Relaxed structures: RuAlCl6

A uniaxial stress strained RuAlCl6 along [0001]. Positive strain is tensile. Indices refer to the conventional cell of the ordered crystal (R-3m). The atoms and the rest of the lattice relaxed, so that the only stress is the imposed one.

RuAlCl6 (R-3m), spin-polarized, not the ground state, relaxed in r2SCAN+rVV10 (our DFT code):
{"group": "R-3m", "cell": {"a": 11.894, "c": 5.911}, "sites": [["Al", "3a", 0, 0, 0], ["Cl", "18h", 0.0883, 0.1766, 0.7543], ["Ru", "3b", 0, 0, 0.5]]}

RuAlCl6 (R-3m), spin-polarized, not the ground state, relaxed in rVV10 (our DFT code):
{"group": "R-3m", "cell": {"a": 11.787, "c": 6.012}, "sites": [["Al", "3a", 0, 0, 0], ["Cl", "18h", 0.09, 0.18, 0.7552], ["Ru", "3b", 0, 0, 0.5]]}

RuAlCl6 (R-3m), spin-polarized, not the ground state, relaxed in optPBE-vdW (VASP):
{"group": "R-3m", "cell": {"a": 11.819, "c": 5.98}, "sites": [["Al", "3a", 0, 0, 0], ["Cl", "18h", 0.0895, 0.1791, 0.7541], ["Ru", "3b", 0, 0, 0.5]]}

RuAlCl6 (R-3m), -2% uniaxial strain along [0001], spin-polarized, not the ground state, relaxed in r2SCAN+rVV10 (our DFT code):
{"group": "R-3m", "cell": {"a": 11.954, "c": 5.792}, "sites": [["Al", "3a", 0, 0, 0], ["Cl", "18h", 0.0886, 0.1773, 0.7545], ["Ru", "3b", 0, 0, 0.5]]}

RuAlCl6 (R-3m), -2% uniaxial strain along [0001], spin-polarized, not the ground state, relaxed in rVV10 (our DFT code):
{"group": "R-3m", "cell": {"a": 11.851, "c": 5.892}, "sites": [["Al", "3a", 0, 0, 0], ["Cl", "18h", 0.0903, 0.1807, 0.7554], ["Ru", "3b", 0, 0, 0.5]]}

RuAlCl6 (R-3m), -1% uniaxial strain along [0001], spin-polarized, not the ground state, relaxed in r2SCAN+rVV10 (our DFT code):
{"group": "R-3m", "cell": {"a": 11.926, "c": 5.851}, "sites": [["Al", "3a", 0, 0, 0], ["Cl", "18h", 0.0884, 0.1769, 0.7544], ["Ru", "3b", 0, 0, 0.5]]}

RuAlCl6 (R-3m), -1% uniaxial strain along [0001], spin-polarized, not the ground state, relaxed in rVV10 (our DFT code):
{"group": "R-3m", "cell": {"a": 11.82, "c": 5.952}, "sites": [["Al", "3a", 0, 0, 0], ["Cl", "18h", 0.0902, 0.1803, 0.7554], ["Ru", "3b", 0, 0, 0.5]]}

RuAlCl6 (R-3m), +1% uniaxial strain along [0001], spin-polarized, not the ground state, relaxed in r2SCAN+rVV10 (our DFT code):
{"group": "R-3m", "cell": {"a": 11.867, "c": 5.97}, "sites": [["Al", "3a", 0, 0, 0], ["Cl", "18h", 0.0881, 0.1762, 0.7542], ["Ru", "3b", 0, 0, 0.5]]}

RuAlCl6 (R-3m), +1% uniaxial strain along [0001], spin-polarized, not the ground state, relaxed in rVV10 (our DFT code):
{"group": "R-3m", "cell": {"a": 11.756, "c": 6.072}, "sites": [["Al", "3a", 0, 0, 0], ["Cl", "18h", 0.0899, 0.1797, 0.755], ["Ru", "3b", 0, 0, 0.5]]}

RuAlCl6 (R-3m), +2% uniaxial strain along [0001], spin-polarized, not the ground state, relaxed in r2SCAN+rVV10 (our DFT code):
{"group": "R-3m", "cell": {"a": 11.838, "c": 6.029}, "sites": [["Al", "3a", 0, 0, 0], ["Cl", "18h", 0.088, 0.176, 0.7541], ["Ru", "3b", 0, 0, 0.5]]}

RuAlCl6 (R-3m), +2% uniaxial strain along [0001], spin-polarized, not the ground state, relaxed in rVV10 (our DFT code):
{"group": "R-3m", "cell": {"a": 11.724, "c": 6.132}, "sites": [["Al", "3a", 0, 0, 0], ["Cl", "18h", 0.0897, 0.1795, 0.7548], ["Ru", "3b", 0, 0, 0.5]]}

RuAlCl6 (R-3m), +2% uniaxial strain along [0001], spin-polarized, not the ground state, relaxed in optPBE-vdW (VASP):
{"group": "R-3m", "cell": {"a": 11.753, "c": 6.099}, "sites": [["Al", "3a", 0, 0, 0], ["Cl", "18h", 0.0893, 0.1786, 0.7538], ["Ru", "3b", 0, 0, 0.5]]}

RuAlCl6 (R-3m), +2% uniaxial strain along [0001], other dimensions held, spin-polarized, not the ground state, relaxed in r2SCAN+rVV10 (our DFT code):
{"group": "R-3m", "cell": {"a": 11.895, "c": 6.029}, "sites": [["Al", "3a", 0, 0, 0], ["Cl", "18h", 0.0876, 0.1752, 0.7542], ["Ru", "3b", 0, 0, 0.5]]}

RuAlCl6 (R-3m), +2% uniaxial strain along [0001], other dimensions held, spin-polarized, not the ground state, relaxed in rVV10 (our DFT code):
{"group": "R-3m", "cell": {"a": 11.787, "c": 6.132}, "sites": [["Al", "3a", 0, 0, 0], ["Cl", "18h", 0.0893, 0.1786, 0.7549], ["Ru", "3b", 0, 0, 0.5]]}
